Relaxed structures: Fd-3m LaPt2(111) on Fd-3m YPt2(111)

1 cell of LaPt2(111) on 1 of YPt2(111), with [01-1] along [10-1]; the film is strained by −2.2% and −2.2% in the plane and +2.2% along its normal. The learned potential PET-MAD placed the film on the substrate, for up to three pairs of terminations. DFT then relaxed up to 6 Å on each side of the interface, with the rest of the substrate held and the rest of the film rigid, and the same atoms of each slab alone.

The interface (6 La, 24 Pt and 6 Y atoms), relaxed in r2SCAN+rVV10:
36
Lattice="5.3971 0 0 -2.6986 4.674 0 0 0 40.32" pbc="T T F"
Pt 0.01 3.133 7.077
Y 2.689 1.531 7.638
Pt -0.207 1.568 9.317
Pt 1.435 3.705 9.328
Pt -1.24 4.058 9.322
Y 2.7 1.555 10.966
Pt 2.696 4.673 11.479
Y 0.001 3.113 12.024
Pt 1.349 0.779 13.66
Pt 4.048 0.779 13.66
Pt 2.698 3.116 13.66
Y 0.004 3.11 15.313
Pt 2.696 1.556 15.854
Y 2.693 4.672 16.39
Pt 1.33 2.312 18.048
Pt -1.354 2.352 18.041
Pt 0.02 4.657 18.036
Y 2.704 4.661 19.646
Pt -0.005 3.114 20.289
La 2.694 1.551 20.816
Pt -0.002 1.54 22.518
Pt -1.356 3.887 22.53
Pt 1.353 3.888 22.525
La 2.707 1.544 24.204
Pt 2.7 4.665 24.818
La -0.003 3.111 25.398
Pt 1.352 0.772 27.092
Pt 4.049 0.771 27.102
Pt 2.704 3.111 27.101
La -0.002 3.106 28.795
Pt 2.695 1.548 29.382
La 2.696 4.669 29.938
Pt -1.333 2.331 31.698
Pt 1.35 2.349 31.706
Pt -0.007 4.666 31.711
La 2.684 4.663 33.249

The strained slab of Fd-3m LaPt2(111) alone (6 La and 12 Pt atoms), relaxed in r2SCAN+rVV10:
18
Lattice="5.3971 0 0 -2.6986 4.674 0 0 0 26.88" pbc="T T F"
Pt 0.013 3.113 6.993
La 2.693 1.558 7.27
Pt 0.013 1.553 9.231
Pt -1.341 3.879 9.234
Pt 1.35 3.888 9.234
La 2.708 1.548 10.812
Pt 2.7 4.668 11.479
La 0 3.111 12.062
Pt 1.359 0.769 13.753
Pt 4.056 0.769 13.763
Pt 2.711 3.108 13.761
La 0.005 3.104 15.455
Pt 2.702 1.546 16.042
La -2.694 4.667 16.598
Pt -1.326 2.329 18.359
Pt 1.357 2.347 18.366
Pt 0 4.663 18.372
La 2.691 4.661 19.91

The interface (6 La, 24 Pt and 6 Y atoms), relaxed in r2SCAN+rVV10:
36
Lattice="5.3971 0 0 -2.6986 4.674 0 0 0 38.4" pbc="T T F"
Y 0.006 0 6.692
Pt -0.008 3.107 7.043
Y 2.701 1.556 7.829
Pt 0.004 1.564 9.329
Pt -1.351 3.888 9.323
Pt 1.34 3.899 9.324
Y 2.7 1.56 11.059
Pt 0 0 11.524
Y 0 3.116 12.074
Pt 1.355 0.762 13.728
Pt 4.058 0.788 13.73
Pt 2.687 3.117 13.727
Y 0.007 3.109 15.358
Pt 2.696 1.558 15.924
Y 5.393 0 16.437
Pt -1.348 2.346 18.099
Pt 1.331 2.34 18.098
Pt -0.004 4.662 18.098
La -2.695 4.67 19.778
Pt -0.001 3.114 20.406
La 2.687 1.563 20.95
Pt -0.006 1.558 22.682
Pt -1.353 3.897 22.679
Pt 1.346 3.896 22.681
La 2.701 1.556 24.346
Pt 5.388 0.002 24.965
La -0.011 3.123 25.529
Pt 1.339 0.786 27.222
Pt 4.036 0.785 27.232
Pt 2.691 3.125 27.23
La -0.016 3.119 28.961
Pt 2.683 1.561 29.466
La 5.38 0.005 30.535
Pt -1.349 2.357 31.707
Pt 1.312 2.357 31.705
Pt -0.017 4.664 31.709

The strained slab of Fd-3m LaPt2(111) alone (6 La and 12 Pt atoms), relaxed in r2SCAN+rVV10:
18
Lattice="5.3971 0 0 -2.6986 4.674 0 0 0 25.6" pbc="T T F"
La -2.686 4.666 6.861
Pt 0.015 3.107 7.452
La 2.708 1.554 8.124
Pt -1.351 3.899 9.741
Pt 0.001 1.555 9.76
Pt 1.355 3.899 9.757
La 2.709 1.555 11.493
Pt -2.696 4.673 12.06
La 0.003 3.118 12.64
Pt 1.353 0.78 14.333
Pt 4.051 0.78 14.343
Pt 2.705 3.12 14.341
La -0.001 3.114 16.072
Pt 2.697 1.556 16.577
La 5.394 0 17.645
Pt -1.335 2.352 18.818
Pt 1.326 2.351 18.816
Pt -0.002 4.659 18.819

The interface (6 La, 24 Pt and 6 Y atoms), relaxed in r2SCAN+rVV10:
36
Lattice="5.3971 0 0 -2.6986 4.674 0 0 0 40.32" pbc="T T F"
Y 0.006 0 6.973
Pt -0.008 3.107 7.324
Y 2.701 1.556 8.11
Pt 0.004 1.564 9.61
Pt -1.351 3.888 9.605
Pt 1.34 3.899 9.605
Y 2.7 1.56 11.34
Pt 0 0 11.805
Y 0 3.116 12.355
Pt 1.357 0.748 14.002
Pt 4.06 0.793 14.003
Pt 2.672 3.111 13.992
Y -0.001 3.115 15.658
Pt 2.691 1.562 16.177
Y -0.002 0.003 16.87
Pt -1.34 2.333 18.318
Pt 1.347 2.351 18.328
Pt -0.009 4.67 18.321
Pt -0.013 3.12 20.504
La -2.691 4.668 20.459
Pt 2.697 0.008 22.668
Pt 1.35 2.333 22.662
Pt 4.038 2.333 22.669
La 5.39 0.001 24.169
Pt 2.689 1.561 24.925
La 0.004 3.109 25.471
Pt 1.354 0.772 27.191
Pt 4.049 0.774 27.183
Pt 2.699 3.111 27.193
La -0.003 3.114 28.886
Pt 2.695 4.673 29.473
La 2.7 1.558 30.028
Pt 0.018 1.564 31.797
Pt -1.34 3.879 31.789
Pt 1.345 3.897 31.802
La 2.689 1.565 33.34
